Relaxed crystal structures

La3SbTe2 (P-3m1), relaxed in r2SCAN+rVV10:
{"group": "P-3m1", "cell": {"a": 4.59, "c": 11.212}, "sites": [["Sb", "1a", 0, 0, 0], ["La", "2d", "1/3", "2/3", 0.1625], ["Te", "2d", "1/3", "2/3", 0.6666], ["La", "1b", 0, 0, 0.5]]}

BaLa2SbTe2 (P-3m1), relaxed in r2SCAN+rVV10:
{"group": "P-3m1", "cell": {"a": 4.674, "c": 11.663}, "sites": [["Sb", "1a", 0, 0, 0], ["La", "2d", "1/3", "2/3", 0.1524], ["Te", "2d", "1/3", "2/3", 0.6833], ["Ba", "1b", 0, 0, 0.5]]}

BaAc2SbTe2 (P-3m1), relaxed in r2SCAN+rVV10:
{"group": "P-3m1", "cell": {"a": 4.8, "c": 11.866}, "sites": [["Sb", "1a", 0, 0, 0], ["Ac", "2d", "1/3", "2/3", 0.156], ["Te", "2d", "1/3", "2/3", 0.6754], ["Ba", "1b", 0, 0, 0.5]]}

BaLa5Sb2Te4 (P4/mmm), relaxed in r2SCAN+rVV10:
{"group": "P4/mmm", "cell": {"a": 4.641, "c": 19.686}, "sites": [["Ba", "1a", 0, 0, 0], ["Te", "1c", 0.5, 0.5, 0], ["Te", "2g", 0, 0, 0.1716], ["La", "2h", 0.5, 0.5, 0.1726], ["La", "2g", 0, 0, 0.3359], ["Sb", "2h", 0.5, 0.5, 0.3353], ["Te", "1b", 0, 0, 0.5], ["La", "1d", 0.5, 0.5, 0.5]]}

RaAc5Sb2Te4 (P4/mmm), relaxed in r2SCAN+rVV10:
{"group": "P4/mmm", "cell": {"a": 4.795, "c": 20.341}, "sites": [["Ra", "1a", 0, 0, 0], ["Te", "1c", 0.5, 0.5, 0], ["Te", "2g", 0, 0, 0.1709], ["Ac", "2h", 0.5, 0.5, 0.1723], ["Ac", "2g", 0, 0, 0.3355], ["Sb", "2h", 0.5, 0.5, 0.3352], ["Te", "1b", 0, 0, 0.5], ["Ac", "1d", 0.5, 0.5, 0.5]]}

RaAc11Sb4Te8 (P4/mmm), relaxed in r2SCAN+rVV10:
{"group": "P4/mmm", "cell": {"a": 4.765, "c": 40.509}, "sites": [["Ra", "1a", 0, 0, 0], ["Te", "1c", 0.5, 0.5, 0], ["Te", "2g", 0, 0, 0.086], ["Ac", "2h", 0.5, 0.5, 0.0868], ["Ac", "2g", 0, 0, 0.1691], ["Sb", "2h", 0.5, 0.5, 0.168], ["Te", "2g", 0, 0, 0.2527], ["Ac", "2h", 0.5, 0.5, 0.2491], ["Ac", "2g", 0, 0, 0.3366], ["Te", "2h", 0.5, 0.5, 0.333], ["Sb", "2g", 0, 0, 0.4179], ["Ac", "2h", 0.5, 0.5, 0.4166], ["Ac", "1b", 0, 0, 0.5], ["Te", "1d", 0.5, 0.5, 0.5]]}

BaLa11Sb4Te8 (P4/mmm), relaxed in r2SCAN+rVV10:
{"group": "P4/mmm", "cell": {"a": 4.613, "c": 39.137}, "sites": [["Ba", "1a", 0, 0, 0], ["Te", "1c", 0.5, 0.5, 0], ["Te", "2g", 0, 0, 0.0864], ["La", "2h", 0.5, 0.5, 0.0871], ["La", "2g", 0, 0, 0.1694], ["Sb", "2h", 0.5, 0.5, 0.1683], ["Te", "2g", 0, 0, 0.2526], ["La", "2h", 0.5, 0.5, 0.2497], ["La", "2g", 0, 0, 0.3363], ["Te", "2h", 0.5, 0.5, 0.3336], ["Sb", "2g", 0, 0, 0.4177], ["La", "2h", 0.5, 0.5, 0.4169], ["La", "1b", 0, 0, 0.5], ["Te", "1d", 0.5, 0.5, 0.5]]}

RaAc11Sb4Te8 (P-3m1), relaxed in r2SCAN+rVV10:
{"group": "P-3m1", "cell": {"a": 9.548, "c": 11.654}, "sites": [["Sb", "1a", 0, 0, 0], ["Sb", "3e", 0.5, 0, 0], ["Ac", "6i", 0.1671, 0.8329, 0.1608], ["Ac", "2d", "1/3", "2/3", 0.8444], ["Te", "6i", 0.1715, 0.8285, 0.6703], ["Te", "2d", "1/3", "2/3", 0.3344], ["Ra", "1b", 0, 0, 0.5], ["Ac", "3f", 0.5, 0, 0.5]]}

RaAc11Sb4Te8 (Pmmm), relaxed in r2SCAN+rVV10:
{"group": "Pmmm", "cell": {"a": 4.757, "b": 13.485, "c": 14.351}, "sites": [["Ra", "1a", 0, 0, 0], ["Ac", "1e", 0, 0.5, 0], ["Ac", "2p", 0.5, 0.2501, 0.5], ["Ac", "2q", 0, 0, 0.3427], ["Ac", "2r", 0, 0.5, 0.3389], ["Ac", "4v", 0.5, 0.252, 0.1617], ["Sb", "1d", 0.5, 0, 0.5], ["Sb", "1h", 0.5, 0.5, 0.5], ["Sb", "2m", 0, 0.2555, 0], ["Te", "2s", 0.5, 0, 0.1783], ["Te", "2t", 0.5, 0.5, 0.1683], ["Te", "4u", 0, 0.25, 0.3322]]}

RaAc11Sb4Te8 (P-3m1), relaxed in r2SCAN+rVV10:
{"group": "P-3m1", "cell": {"a": 4.772, "c": 46.701}, "sites": [["Ra", "1a", 0, 0, 0], ["Te", "2d", "1/3", "2/3", 0.0476], ["Ac", "2d", "1/3", "2/3", 0.9092], ["Sb", "2c", 0, 0, 0.1305], ["Ac", "2d", "1/3", "2/3", 0.1705], ["Te", "2d", "1/3", "2/3", 0.787], ["Ac", "2c", 0, 0, 0.2538], ["Te", "2d", "1/3", "2/3", 0.2945], ["Ac", "2d", "1/3", "2/3", 0.6631], ["Sb", "2c", 0, 0, 0.3769], ["Ac", "2d", "1/3", "2/3", 0.4168], ["Te", "2d", "1/3", "2/3", 0.5408], ["Ac", "1b", 0, 0, 0.5]]}
